Relaxed point defects in RhTaO4 (Pbcn)

Each is one defect in a periodic cell, named by the atoms that it adds and removes. Nearby atoms may have rearranged, and its site needn't be the most stable one. Unless it was free, the lattice is the bulk crystal's, which may come from another functional.

O in place of one Rh atom (O65Rh15Ta16, charge -3), loosely relaxed in r2SCAN:
96
Lattice="9.2391 5.674 0 9.2391 -5.674 0 0 5.674 -10.1853" pbc="T T T"
Ta 6.925 2.832 -10.167
Ta 9.221 5.733 -10.172
Ta 11.554 8.62 -10.163
Ta 11.46 2.838 -10.079
Ta 9.221 0.165 -9.992
O 15.063 4.344 -9.429
O 5.87 4.384 -9.413
O 10.575 4.489 -9.406
O 5.692 7.232 -9.393
O 10.274 7.217 -9.399
O 14.867 7.158 -9.413
O 10.452 9.961 -9.348
O 10.877 1.059 -9.198
O 9.729 2.052 -9.182
O 8.094 -0.088 -8.586
O 3.446 2.851 -8.574
O 7.803 3.022 -8.548
O 12.666 2.95 -8.532
O 3.608 5.651 -8.539
O 8.125 5.752 -8.54
O 12.805 5.785 -8.549
O 8.006 8.531 -8.537
Rh 16.109 4.332 -7.665
Rh 4.645 1.547 -7.621
Rh 13.85 1.55 -7.635
Rh 2.35 4.301 -7.635
Rh 11.586 4.449 -7.624
Rh 6.841 4.455 -7.62
Rh 9.242 7.21 -7.631
O 10.366 -0.153 -6.688
O 5.832 2.937 -6.7
O 15.076 2.862 -6.71
O 10.58 3.003 -6.7
O 10.288 5.732 -6.711
O 14.905 5.692 -6.726
O 5.629 5.772 -6.684
O 10.526 8.503 -6.73
O 7.913 -1.428 -5.927
O 8.135 1.417 -5.872
O 12.819 1.402 -5.887
O 3.583 1.454 -5.853
O 3.354 4.228 -5.866
O 7.91 4.306 -5.87
O 12.59 4.282 -5.874
O 8.216 7.115 -5.865
Ta 9.216 -0.034 -5.272
Ta 6.972 2.688 -5.096
Ta 11.513 2.686 -5.125
Ta 16.168 2.74 -5.059
Ta 9.215 5.533 -5.059
Ta 13.813 5.59 -5.07
Ta 2.246 2.759 -5.007
Ta 4.599 5.528 -5.041
O 10.23 -1.549 -4.294
O 5.84 1.313 -4.285
O 10.448 1.287 -4.314
O 15.085 1.301 -4.29
O 10.298 4.136 -4.276
O 14.903 4.137 -4.299
O 10.465 6.955 -4.265
O 5.678 4.135 -4.249
O 8.17 -0.113 -3.478
O 8.045 2.81 -3.457
O 12.631 2.792 -3.456
O 8.007 -2.878 -3.437
O 12.727 -0.057 -3.434
O 3.496 -0.035 -3.442
O 3.381 2.795 -3.414
O 8.137 5.647 -3.429
Rh 6.957 1.286 -2.582
Rh 11.511 1.311 -2.564
Rh 13.838 4.134 -2.562
Rh 9.223 -1.538 -2.533
Rh 2.286 1.289 -2.502
Rh 16.136 1.314 -2.549
Rh 4.61 4.127 -2.521
Rh 9.26 4.172 -2.519
O 5.694 -0.039 -1.672
O 10.265 -0.015 -1.658
O 14.914 -0.017 -1.652
O 5.918 2.813 -1.664
O 15.05 2.822 -1.664
O 10.47 -2.909 -1.581
O 10.495 2.816 -1.645
O 10.289 5.631 -1.574
O 7.946 -4.299 -0.818
O 8.202 -1.45 -0.773
O 12.757 -1.48 -0.777
O 3.578 -1.421 -0.793
O 3.412 1.45 -0.814
O 7.959 1.41 -0.808
O 12.538 1.383 -0.824
O 8.26 4.281 -0.763
Ta 13.77 0.025 -0.049
Ta 4.67 0.108 -0.007
Ta 6.988 2.971 -0.005

O in place of one Rh atom (O65Rh15Ta16, charge -5), loosely relaxed in r2SCAN:
96
Lattice="9.2391 5.674 0 9.2391 -5.674 0 0 5.674 -10.1853" pbc="T T T"
Ta 6.905 2.689 -10.145
Ta 9.2 -0.009 -10.047
O 10.297 1.428 -9.444
O 15.072 4.219 -9.426
O 5.832 4.287 -9.392
O 10.53 4.306 -9.431
O 5.633 7.122 -9.443
O 10.226 7.121 -9.427
O 14.857 7.065 -9.394
O 10.472 9.926 -9.421
O 8.053 -0.098 -8.629
O 3.365 2.836 -8.633
O 12.573 2.937 -8.596
O 7.856 3.009 -8.586
O 3.556 5.733 -8.614
O 8.167 5.764 -8.571
O 12.816 5.759 -8.591
O 7.91 8.539 -8.562
Rh 13.81 1.57 -7.677
Rh 2.357 4.338 -7.724
Rh 16.096 4.355 -7.656
Rh 11.572 4.455 -7.67
Rh 9.212 7.254 -7.662
Rh 4.601 1.552 -7.646
Rh 6.862 4.464 -7.637
O 10.296 -0.014 -6.91
O 5.907 2.845 -6.78
O 10.339 5.796 -6.768
O 10.478 8.595 -6.786
O 14.982 2.908 -6.742
O 10.485 3.043 -6.742
O 14.916 5.732 -6.743
O 5.641 5.842 -6.696
O 3.734 4.066 -6.267
O 7.916 -1.261 -5.938
O 3.504 1.584 -5.891
O 12.794 1.593 -5.912
O 7.98 4.448 -5.904
O 12.583 4.449 -5.898
O 8.172 7.287 -5.904
O 8.245 1.488 -5.771
Ta 9.479 0.043 -5.271
Ta 7.074 2.862 -5.216
Ta 11.476 2.953 -5.184
Ta 13.609 -0.06 -5.123
Ta 4.578 0.197 -5.125
Ta 16.061 2.969 -5.131
Ta 2.283 3.179 -5.128
Ta 9.276 5.873 -5.119
O 11.604 -0.537 -4.829
O 9.78 -1.769 -4.398
O 15.12 1.418 -4.353
O 5.604 4.251 -4.36
O 5.877 1.455 -4.313
O 10.443 1.564 -4.274
O 10.248 4.328 -4.319
O 14.818 4.288 -4.308
O 10.563 7.121 -4.336
O 8.176 -0.028 -3.502
O 3.29 2.875 -3.455
O 7.942 2.873 -3.456
O 8.188 5.726 -3.476
O 7.812 -2.827 -3.415
O 3.559 0.016 -3.445
O 12.568 2.894 -3.436
O 13.108 0.257 -3.213
Rh 9.084 -1.534 -2.561
Rh 6.965 1.303 -2.6
Rh 16.111 1.323 -2.565
Rh 11.56 1.373 -2.552
Rh 4.621 4.176 -2.565
Rh 9.205 4.205 -2.574
Rh 2.273 1.325 -2.549
Rh 13.822 4.161 -2.54
O 10.368 -2.874 -1.652
O 5.756 -0.039 -1.674
O 10.308 -0.036 -1.695
O 5.804 2.772 -1.685
O 10.382 2.829 -1.679
O 15.026 -0.096 -1.62
O 15 2.787 -1.629
O 10.288 5.619 -1.644
O 7.972 -4.351 -0.814
O 3.509 -1.516 -0.808
O 8.097 -1.505 -0.777
O 12.752 -1.532 -0.847
O 3.387 1.329 -0.838
O 8.004 1.304 -0.83
O 12.591 1.304 -0.8
O 8.178 4.157 -0.825
Ta 13.841 -0.154 -0.07
Ta 4.647 -0.089 -0.073
Ta 9.241 -0.135 -0.067
Ta 11.484 2.745 -0.076
Ta 6.944 2.766 -0.109
Ta 11.47 -2.993 -0.04

O in place of one Rh atom (O65Rh15Ta16, charge -2, atomic moments summing to 0.9 μB), loosely relaxed in r2SCAN:
96
Lattice="9.2391 5.674 0 9.2391 -5.674 0 0 5.674 -10.1853" pbc="T T T"
Ta 9.23 5.628 -10.182
Ta 4.665 5.676 -10.158
Ta 11.553 8.525 -10.177
Ta 6.969 2.747 -10.149
Ta 9.217 0.019 -10.041
O 10.37 1.409 -9.516
O 5.875 4.322 -9.394
O 10.548 4.341 -9.417
O 15.091 4.288 -9.436
O 14.879 7.118 -9.407
O 5.659 7.181 -9.395
O 10.268 7.157 -9.411
O 10.505 9.951 -9.364
O 8.093 -0.098 -8.6
O 3.433 2.833 -8.581
O 12.593 2.924 -8.555
O 7.864 3 -8.552
O 8.151 5.73 -8.552
O 12.824 5.758 -8.573
O 7.975 8.527 -8.561
O 3.539 5.698 -8.544
Rh 16.116 4.327 -7.668
Rh 11.586 4.451 -7.659
Rh 4.636 1.535 -7.635
Rh 13.815 1.566 -7.646
Rh 2.349 4.303 -7.633
Rh 6.866 4.436 -7.632
Rh 9.23 7.214 -7.648
O 9.815 2.2 -7.293
O 10.375 -0.165 -6.698
O 5.808 2.939 -6.728
O 15.045 2.862 -6.717
O 10.554 3.119 -6.682
O 14.904 5.67 -6.731
O 5.635 5.782 -6.718
O 10.303 5.756 -6.737
O 10.497 8.504 -6.743
O 7.951 -1.4 -5.935
O 7.993 1.361 -5.865
O 3.555 1.49 -5.875
O 12.79 1.492 -5.874
O 3.372 4.28 -5.87
O 7.962 4.309 -5.884
O 12.569 4.304 -5.869
O 8.2 7.144 -5.875
Ta 9.229 0.042 -5.287
Ta 4.585 0.029 -5.094
Ta 6.96 2.75 -5.13
Ta 16.156 2.844 -5.096
Ta 4.642 5.605 -5.062
Ta 9.224 5.628 -5.083
Ta 2.239 2.859 -5.046
Ta 11.7 2.802 -4.888
O 10.472 1.382 -4.37
O 10.216 -1.488 -4.306
O 15.106 1.347 -4.292
O 5.805 1.375 -4.27
O 5.679 4.181 -4.292
O 10.339 4.187 -4.313
O 14.89 4.196 -4.296
O 10.495 7.003 -4.284
O 7.987 -2.867 -3.455
O 8.18 -0.073 -3.5
O 12.738 -0.049 -3.457
O 8.025 2.799 -3.49
O 3.534 -0.068 -3.428
O 3.357 2.799 -3.434
O 8.157 5.649 -3.449
O 12.728 2.777 -3.337
Rh 9.208 -1.52 -2.563
Rh 6.953 1.288 -2.588
Rh 11.509 1.281 -2.562
Rh 16.162 1.316 -2.551
Rh 4.613 4.135 -2.562
Rh 9.261 4.139 -2.571
Rh 2.286 1.271 -2.521
Rh 13.913 4.162 -2.5
O 10.449 -2.859 -1.664
O 10.283 -0.025 -1.679
O 14.937 -0.023 -1.67
O 5.87 2.804 -1.681
O 10.49 2.797 -1.661
O 5.733 -0.023 -1.641
O 15.093 2.813 -1.635
O 10.306 5.571 -1.63
O 7.994 -4.346 -0.812
O 3.595 -1.486 -0.775
O 8.193 -1.5 -0.791
O 12.799 -1.507 -0.831
O 7.974 1.332 -0.814
O 12.538 1.316 -0.826
O 3.414 1.356 -0.823
O 8.236 4.167 -0.836
Ta 13.828 -0.049 -0.057
Ta 6.973 2.858 -0.06
Ta 11.508 -2.925 -0.033

O in place of one Ta atom (O65Rh16Ta15, charge -3, atomic moments summing to 1.8 μB), loosely relaxed in r2SCAN:
96
Lattice="9.2391 5.674 0 9.2391 -5.674 0 0 5.674 -10.1853" pbc="T T T"
O 9.917 1.417 -10.153
Ta 6.988 2.59 -10.163
Ta 11.443 2.621 -10.178
Ta 11.441 8.58 -10.181
Ta 4.709 5.608 -10.14
O 10.508 4.222 -9.401
O 5.926 4.251 -9.395
O 15.171 4.34 -9.414
O 5.672 7.119 -9.403
O 10.249 7.086 -9.407
O 14.836 7.08 -9.366
O 10.512 9.89 -9.29
O 10.561 1.253 -8.88
O 12.688 2.907 -8.576
O 3.354 2.825 -8.527
O 8.012 2.82 -8.496
O 3.6 5.63 -8.511
O 8.179 5.671 -8.54
O 12.788 5.687 -8.54
O 8 8.573 -8.528
O 8.036 0.156 -8.378
Rh 13.86 1.525 -7.663
Rh 11.562 4.334 -7.66
Rh 16.219 4.433 -7.652
Rh 9.219 7.198 -7.657
Rh 4.587 1.518 -7.631
Rh 2.322 4.315 -7.608
Rh 6.932 4.334 -7.645
Rh 9.195 1.428 -7.507
O 15.085 2.889 -6.78
O 5.718 5.685 -6.753
O 10.32 5.688 -6.778
O 10.446 2.843 -6.71
O 5.809 2.874 -6.723
O 14.961 5.711 -6.733
O 10.433 8.523 -6.733
O 10.328 -0.032 -6.648
O 7.978 -1.284 -5.874
O 3.518 1.526 -5.883
O 12.761 1.538 -5.919
O 3.393 4.347 -5.861
O 7.984 4.356 -5.884
O 12.631 4.368 -5.911
O 8.152 7.219 -5.904
O 8.067 1.513 -5.796
Ta 13.841 0.123 -5.158
Ta 9.232 5.794 -5.158
Ta 4.627 0.129 -5.123
Ta 9.222 0.131 -5.057
Ta 2.278 2.959 -5.101
Ta 6.88 2.978 -5.067
Ta 11.544 2.97 -5.114
Ta 16.122 2.957 -5.128
O 15.086 1.424 -4.393
O 10.287 4.269 -4.351
O 10.237 -1.445 -4.29
O 5.851 1.421 -4.276
O 10.506 1.423 -4.302
O 14.867 4.239 -4.308
O 5.619 4.268 -4.28
O 10.518 7.054 -4.338
O 7.955 -2.875 -3.476
O 3.581 -0.093 -3.471
O 12.799 -0.052 -3.475
O 3.356 2.764 -3.475
O 8.207 5.647 -3.488
O 8.163 -0.05 -3.409
O 7.942 2.824 -3.426
O 12.595 2.773 -3.449
Rh 2.279 1.201 -2.588
Rh 16.104 1.293 -2.616
Rh 9.3 4.193 -2.566
Rh 9.224 -1.576 -2.539
Rh 6.898 1.292 -2.523
Rh 11.552 1.27 -2.548
Rh 4.573 4.112 -2.54
Rh 13.867 4.092 -2.526
O 10.56 -2.872 -1.798
O 10.545 5.418 -1.818
O 10.32 -0.075 -1.652
O 14.891 -0.05 -1.686
O 10.457 2.744 -1.672
O 5.711 -0.096 -1.645
O 5.771 2.741 -1.624
O 15.079 2.748 -1.633
O 8.213 4.048 -0.952
O 17.06 1.265 -0.928
O 3.604 -1.55 -0.775
O 8.205 -1.6 -0.762
O 12.76 -1.592 -0.785
O 3.339 1.242 -0.796
O 7.939 1.258 -0.774
O 12.55 1.277 -0.783
Ta 13.776 -0.101 -0.077
Ta 7.05 2.949 -0.106
Ta 9.222 -0.096 -0.032

O in place of one Ta atom (O65Rh16Ta15, charge -5), loosely relaxed in r2SCAN:
96
Lattice="9.2391 5.674 0 9.2391 -5.674 0 0 5.674 -10.1853" pbc="T T T"
Ta 4.719 5.584 -10.18
Ta 6.944 2.522 -10.136
O 10.544 4.189 -9.453
O 5.917 4.242 -9.358
O 15.141 4.278 -9.376
O 10.252 7.023 -9.386
O 14.781 7.05 -9.369
O 5.67 7.075 -9.372
O 10.531 9.744 -9.243
O 10.233 1.617 -8.968
O 12.622 2.852 -8.637
O 3.529 5.672 -8.577
O 3.353 2.827 -8.509
O 8.207 5.656 -8.527
O 12.804 5.675 -8.535
O 7.995 8.54 -8.506
O 8.034 0.133 -8.437
O 7.915 2.836 -8.449
Rh 13.794 1.522 -7.675
Rh 11.564 4.306 -7.691
Rh 4.574 1.524 -7.618
Rh 2.326 4.328 -7.608
Rh 6.918 4.367 -7.615
Rh 16.201 4.418 -7.617
Rh 9.218 7.183 -7.646
Rh 9.085 1.48 -7.49
O 10.342 5.689 -6.76
O 10.317 0.015 -6.698
O 15.008 2.841 -6.744
O 5.777 2.907 -6.699
O 10.403 2.896 -6.67
O 5.705 5.728 -6.729
O 14.98 5.729 -6.722
O 10.421 8.545 -6.73
O 8.011 -1.252 -5.863
O 3.513 1.587 -5.866
O 12.734 1.583 -5.904
O 3.399 4.438 -5.85
O 7.989 4.403 -5.853
O 12.634 4.409 -5.925
O 8.147 7.249 -5.895
O 8.009 1.535 -5.757
Ta 16.108 3.011 -5.185
Ta 4.632 0.183 -5.145
Ta 9.233 0.192 -5.104
Ta 13.854 0.208 -5.132
Ta 2.274 3.047 -5.124
Ta 6.867 3.034 -5.052
Ta 11.525 3.035 -5.124
Ta 9.253 5.847 -5.139
O 10.539 7.123 -4.351
O 10.224 -1.393 -4.283
O 5.834 1.473 -4.256
O 10.512 1.47 -4.3
O 15.123 1.46 -4.333
O 5.626 4.332 -4.269
O 10.301 4.334 -4.312
O 14.862 4.277 -4.318
O 7.917 -2.85 -3.473
O 3.622 -0.071 -3.481
O 3.354 2.883 -3.49
O 8.249 5.706 -3.451
O 8.187 -0.014 -3.422
O 12.825 -0.011 -3.444
O 12.584 2.797 -3.438
O 7.923 2.873 -3.411
Rh 2.394 1.294 -2.645
Rh 16.146 1.321 -2.56
Rh 9.19 -1.552 -2.537
Rh 6.919 1.313 -2.517
Rh 11.551 1.292 -2.542
Rh 4.594 4.147 -2.518
Rh 13.872 4.099 -2.523
Rh 9.283 4.207 -2.529
O 10.711 5.439 -1.796
O 10.405 -2.951 -1.734
O 10.325 -0.072 -1.66
O 10.433 2.753 -1.661
O 5.772 -0.12 -1.645
O 14.938 -0.054 -1.625
O 15.061 2.74 -1.601
O 5.791 2.755 -1.607
O 7.933 -4.377 -0.868
O 3.516 1.264 -0.907
O 8.203 4.028 -0.911
O 3.621 -1.597 -0.755
O 8.156 -1.62 -0.754
O 12.726 -1.65 -0.808
O 7.96 1.233 -0.761
O 12.559 1.226 -0.777
O 1.147 0.406 -0.532
Ta 13.759 -0.232 -0.071
Ta 7.077 2.896 -0.071
Ta 11.304 -3.358 -0.043
Ta 9.267 -0.203 -0.028
Ta 11.453 2.805 -0.011

O in place of one Ta atom (O65Rh16Ta15, charge -4, atomic moments summing to 0.9 μB), loosely relaxed in r2SCAN:
96
Lattice="9.2391 5.674 0 9.2391 -5.674 0 0 5.674 -10.1853" pbc="T T T"
Ta 6.932 2.559 -10.163
Ta 4.718 5.596 -10.169
O 10.546 4.187 -9.453
O 5.914 4.258 -9.354
O 15.158 4.289 -9.385
O 10.251 7.037 -9.386
O 5.677 7.092 -9.383
O 14.806 7.057 -9.365
O 10.506 9.761 -9.238
O 10.245 1.598 -8.973
O 12.623 2.865 -8.637
O 3.53 5.69 -8.564
O 3.357 2.838 -8.503
O 7.93 2.852 -8.471
O 8.2 5.67 -8.524
O 12.798 5.676 -8.532
O 7.992 8.566 -8.506
O 7.958 0.198 -8.377
Rh 13.82 1.541 -7.681
Rh 11.547 4.309 -7.688
Rh 4.586 1.523 -7.623
Rh 2.314 4.338 -7.607
Rh 6.918 4.37 -7.615
Rh 16.213 4.424 -7.636
Rh 9.221 7.197 -7.644
Rh 9.094 1.478 -7.508
O 15.061 2.878 -6.764
O 10.328 5.693 -6.764
O 10.294 0.014 -6.692
O 5.791 2.898 -6.704
O 10.387 2.873 -6.691
O 5.708 5.732 -6.734
O 14.974 5.718 -6.733
O 10.426 8.548 -6.728
O 7.991 -1.268 -5.861
O 3.518 1.572 -5.871
O 12.75 1.583 -5.914
O 3.393 4.427 -5.853
O 7.987 4.39 -5.852
O 12.626 4.397 -5.926
O 8.152 7.242 -5.887
O 8.039 1.522 -5.761
Ta 4.631 0.164 -5.146
Ta 9.235 0.167 -5.071
Ta 13.848 0.191 -5.139
Ta 2.278 3.023 -5.122
Ta 6.867 3.02 -5.051
Ta 11.524 3.017 -5.13
Ta 16.117 2.988 -5.138
Ta 9.252 5.83 -5.133
O 10.228 -1.413 -4.279
O 5.843 1.449 -4.267
O 10.514 1.45 -4.3
O 15.119 1.446 -4.33
O 5.626 4.32 -4.276
O 10.3 4.312 -4.32
O 14.856 4.261 -4.311
O 10.539 7.107 -4.348
O 7.932 -2.854 -3.458
O 3.616 -0.069 -3.487
O 3.366 2.876 -3.494
O 8.179 -0.03 -3.412
O 12.822 -0.015 -3.45
O 12.575 2.795 -3.448
O 7.93 2.855 -3.415
O 8.239 5.697 -3.449
Rh 2.393 1.298 -2.643
Rh 16.142 1.311 -2.553
Rh 9.207 -1.557 -2.523
Rh 6.912 1.302 -2.516
Rh 11.549 1.284 -2.537
Rh 4.596 4.145 -2.522
Rh 13.86 4.101 -2.522
Rh 9.28 4.196 -2.535
O 10.697 5.447 -1.8
O 10.413 -2.954 -1.724
O 10.328 -0.073 -1.653
O 10.442 2.754 -1.656
O 5.757 -0.122 -1.644
O 14.934 -0.051 -1.629
O 15.052 2.747 -1.613
O 5.792 2.758 -1.621
O 7.93 -4.372 -0.856
O 3.515 1.278 -0.905
O 8.208 4.039 -0.912
O 3.611 -1.58 -0.752
O 8.16 -1.604 -0.758
O 12.734 -1.642 -0.806
O 7.961 1.237 -0.763
O 12.557 1.239 -0.771
O 1.156 0.39 -0.543
Ta 13.752 -0.212 -0.072
Ta 7.069 2.895 -0.099
Ta 11.316 -3.345 -0.041
Ta 9.272 -0.189 -0.015
Ta 11.451 2.826 0.001

Rh in place of one O atom (O63Rh17Ta16, charge +1), loosely relaxed in r2SCAN:
96
Lattice="9.2391 5.674 0 9.2391 -5.674 0 0 5.674 -10.1853" pbc="T T T"
Ta 9.224 5.61 -10.156
Ta 13.875 5.606 -10.177
Ta 6.909 8.439 -10.184
O 10.194 1.505 -9.429
O 5.876 4.277 -9.419
O 10.509 4.295 -9.377
O 15.144 4.285 -9.367
O 5.633 7.126 -9.377
O 10.248 7.127 -9.407
O 14.925 7.093 -9.416
O 10.57 9.965 -9.358
O 7.854 2.999 -8.601
O 12.666 8.354 -8.644
O 8.161 0.071 -8.542
O 12.561 2.844 -8.535
O 12.803 5.642 -8.534
O 3.609 5.675 -8.529
O 8.126 5.724 -8.536
O 7.996 8.553 -8.543
Rh 4.646 1.464 -7.664
Rh 9.106 1.662 -7.677
Rh 9.231 7.209 -7.65
Rh 13.842 1.549 -7.627
Rh 2.461 4.264 -7.62
Rh 6.85 4.412 -7.639
Rh 11.545 4.356 -7.622
Rh 16.19 4.379 -7.627
Rh 10.921 0.592 -6.818
O 5.835 2.854 -6.75
O 10.421 2.908 -6.706
O 15.058 2.895 -6.733
O 10.311 5.703 -6.734
O 14.977 5.697 -6.704
O 5.671 5.777 -6.694
O 10.49 8.521 -6.745
O 8.056 -1.316 -5.903
O 12.675 1.415 -5.91
O 3.568 1.471 -5.925
O 8.198 1.482 -5.879
O 3.479 4.259 -5.861
O 12.599 4.316 -5.865
O 7.944 4.371 -5.886
O 8.175 7.215 -5.901
Ta 4.627 0.058 -5.095
Ta 6.957 2.846 -5.143
Ta 2.332 2.852 -5.119
Ta 16.161 2.936 -5.128
Ta 9.204 5.766 -5.122
Ta 9.236 0.018 -4.982
Ta 13.928 0.002 -5.002
Ta 11.508 2.952 -4.986
O 10.317 -1.475 -4.312
O 5.882 1.393 -4.292
O 15.134 1.411 -4.305
O 5.686 4.198 -4.284
O 10.245 4.246 -4.273
O 14.904 4.228 -4.29
O 10.522 7.037 -4.305
O 10.455 1.434 -4.222
O 7.979 -2.881 -3.463
O 3.545 -0.034 -3.448
O 8.13 -0.002 -3.412
O 12.756 -0.027 -3.436
O 3.373 2.772 -3.446
O 7.975 2.809 -3.445
O 12.619 2.801 -3.422
O 8.169 5.644 -3.442
Rh 9.236 -1.541 -2.567
Rh 2.301 1.293 -2.544
Rh 6.911 1.329 -2.532
Rh 11.521 1.286 -2.517
Rh 16.162 1.298 -2.546
Rh 4.603 4.126 -2.549
Rh 9.207 4.134 -2.531
Rh 13.851 4.152 -2.549
O 10.45 -2.872 -1.674
O 14.933 -0.065 -1.652
O 5.704 -0.029 -1.661
O 15.037 2.802 -1.679
O 10.296 -0.057 -1.638
O 5.819 2.803 -1.635
O 10.433 2.78 -1.644
O 10.323 5.62 -1.638
O 7.996 -4.388 -0.807
O 3.551 -1.514 -0.809
O 8.193 -1.521 -0.83
O 12.812 -1.534 -0.798
O 3.335 1.305 -0.776
O 7.96 1.312 -0.784
O 12.593 1.28 -0.798
O 8.177 4.146 -0.775
Ta 6.923 -2.93 -0.101
Ta 11.53 -2.89 -0.035
Ta 4.643 -0.079 -0.029
Ta 11.559 2.758 -0.027
Ta 9.279 5.573 -0.003

Rh in place of one O atom (O63Rh17Ta16, charge +3), loosely relaxed in r2SCAN:
96
Lattice="9.2391 5.674 0 9.2391 -5.674 0 0 5.674 -10.1853" pbc="T T T"
Ta 13.871 5.688 -10.175
Ta 6.908 8.475 -10.151
Ta 11.53 8.476 -10.155
Ta 9.215 5.66 -10.149
O 5.863 4.317 -9.389
O 10.523 4.306 -9.403
O 15.133 4.323 -9.397
O 5.68 7.115 -9.395
O 10.252 7.147 -9.377
O 14.904 7.148 -9.409
O 10.536 9.998 -9.382
O 10.339 1.464 -9.282
O 8.189 0.043 -8.558
O 12.676 2.94 -8.564
O 3.391 2.742 -8.546
O 7.828 2.949 -8.533
O 3.577 5.748 -8.486
O 8.144 5.716 -8.523
O 12.796 5.7 -8.533
O 8.011 8.55 -8.541
Rh 9.074 1.592 -7.653
Rh 2.402 4.323 -7.652
Rh 16.199 4.388 -7.65
Rh 11.465 1.223 -7.581
Rh 4.637 1.506 -7.637
Rh 14.029 1.581 -7.614
Rh 6.87 4.411 -7.621
Rh 11.556 4.396 -7.642
Rh 9.233 7.217 -7.625
O 10.503 2.824 -6.777
O 5.831 2.883 -6.722
O 15.148 2.939 -6.728
O 10.309 5.699 -6.732
O 14.969 5.692 -6.723
O 5.716 5.782 -6.675
O 10.474 8.567 -6.743
O 12.743 1.447 -5.959
O 8.014 -1.343 -5.9
O 8.168 1.445 -5.864
O 3.564 1.478 -5.905
O 3.399 4.305 -5.88
O 7.971 4.331 -5.886
O 12.571 4.292 -5.868
O 8.186 7.188 -5.862
Ta 4.617 0.027 -5.126
Ta 2.302 2.834 -5.103
Ta 6.944 2.829 -5.118
Ta 9.211 5.717 -5.116
Ta 16.154 2.849 -5.033
Ta 4.646 5.597 -5.019
Ta 9.106 -0.009 -4.946
Ta 11.564 2.895 -4.92
O 10.495 1.316 -4.375
O 10.291 -1.458 -4.336
O 5.874 1.373 -4.299
O 15.1 1.375 -4.289
O 5.698 4.182 -4.281
O 10.262 4.181 -4.291
O 14.893 4.208 -4.276
O 10.53 7.018 -4.295
O 3.384 2.804 -3.452
O 8.022 -2.862 -3.435
O 3.557 -0.046 -3.442
O 8.106 -0.028 -3.396
O 12.752 -0.031 -3.448
O 8.01 2.802 -3.444
O 12.664 2.794 -3.395
O 8.179 5.634 -3.433
Rh 4.628 4.139 -2.558
Rh 9.255 -1.537 -2.549
Rh 2.333 1.292 -2.548
Rh 11.514 1.271 -2.547
Rh 16.174 1.303 -2.54
Rh 6.91 1.357 -2.543
Rh 9.237 4.131 -2.532
Rh 13.858 4.153 -2.531
O 10.456 -2.872 -1.665
O 5.72 -0.006 -1.679
O 14.931 -0.034 -1.652
O 15.068 2.818 -1.658
O 10.291 -0.041 -1.649
O 5.847 2.815 -1.643
O 10.471 2.773 -1.642
O 10.347 5.644 -1.639
O 8.015 -4.341 -0.784
O 3.558 -1.506 -0.772
O 8.211 -1.505 -0.808
O 12.824 -1.483 -0.831
O 3.357 1.329 -0.754
O 7.958 1.344 -0.795
O 12.549 1.319 -0.813
O 8.196 4.155 -0.787
Ta 6.938 -2.883 -0.061
Ta 11.582 -2.794 -0.107
Ta 4.683 -0.068 -0.097
Ta 9.238 5.576 -0.041

Rh in place of one O atom (O63Rh17Ta16, charge -1), loosely relaxed in r2SCAN:
96
Lattice="9.2391 5.674 0 9.2391 -5.674 0 0 5.674 -10.1853" pbc="T T T"
Ta 4.651 5.726 -10.164
Ta 9.277 0.044 -10.093
Ta 9.218 5.735 -10.133
Ta 13.849 5.745 -10.144
Ta 11.599 8.597 -10.129
O 10.216 1.608 -9.448
O 15.095 4.315 -9.377
O 5.868 4.352 -9.42
O 10.495 4.365 -9.381
O 14.98 7.149 -9.431
O 5.673 7.203 -9.416
O 10.282 7.195 -9.41
O 10.517 10.044 -9.31
O 8.052 -0.007 -8.571
O 3.501 2.694 -8.647
O 7.838 3.071 -8.633
O 8.003 8.546 -8.563
O 12.586 2.861 -8.547
O 3.588 5.649 -8.517
O 12.777 5.645 -8.524
O 8.083 5.73 -8.546
Rh 9.013 1.586 -7.762
Rh 4.679 1.452 -7.672
Rh 9.224 7.192 -7.663
Rh 13.88 1.539 -7.646
Rh 2.425 4.273 -7.57
Rh 11.519 4.345 -7.62
Rh 16.147 4.333 -7.629
Rh 6.835 4.432 -7.628
O 5.849 2.854 -6.753
Rh 10.971 0.77 -6.718
O 15.086 2.841 -6.727
O 10.398 2.868 -6.749
O 14.921 5.647 -6.702
O 10.262 5.694 -6.737
O 5.661 5.777 -6.679
O 10.484 8.474 -6.749
O 8.05 -1.387 -5.923
O 3.599 1.412 -5.94
O 8.14 1.408 -5.943
O 12.9 1.434 -5.859
O 7.923 4.303 -5.868
O 8.213 7.126 -5.9
O 3.499 4.218 -5.84
O 12.536 4.241 -5.846
Ta 9.308 -0.011 -5.108
Ta 6.945 2.729 -5.117
Ta 2.34 2.791 -5.147
Ta 16.222 2.829 -5.133
Ta 9.227 5.614 -5.056
Ta 13.808 5.584 -5.065
Ta 11.506 2.717 -5.019
Ta 4.7 5.593 -4.966
O 10.324 -1.515 -4.352
O 5.847 1.308 -4.304
O 15.165 1.346 -4.278
O 5.725 4.125 -4.264
O 14.912 4.142 -4.319
O 10.285 4.151 -4.308
O 10.521 6.986 -4.303
O 10.35 1.41 -4.083
O 7.998 -2.903 -3.457
O 8.134 -0.037 -3.496
O 3.365 2.741 -3.451
O 8.009 2.779 -3.468
O 3.481 -0.042 -3.446
O 12.735 -0.034 -3.432
O 12.612 2.757 -3.43
O 8.151 5.643 -3.424
Rh 9.24 -1.519 -2.599
Rh 6.919 1.289 -2.57
Rh 4.606 4.118 -2.561
Rh 13.829 4.14 -2.578
Rh 2.275 1.29 -2.526
Rh 11.506 1.292 -2.479
Rh 16.157 1.296 -2.525
Rh 9.243 4.121 -2.541
O 10.471 -2.837 -1.676
O 5.655 -0.045 -1.676
O 5.852 2.8 -1.661
O 15.031 2.82 -1.693
O 10.265 -0.054 -1.63
O 14.899 -0.069 -1.644
O 10.485 2.797 -1.604
O 10.279 5.604 -1.612
O 8.214 -1.439 -0.866
O 7.993 -4.315 -0.787
O 12.829 -1.452 -0.817
O 3.576 -1.439 -0.816
O 3.315 1.37 -0.758
O 7.947 1.372 -0.8
O 12.58 1.36 -0.769
O 8.223 4.223 -0.799
Ta 6.957 -2.802 -0.122
Ta 11.554 -2.761 -0.047
Ta 6.946 2.914 -0.038
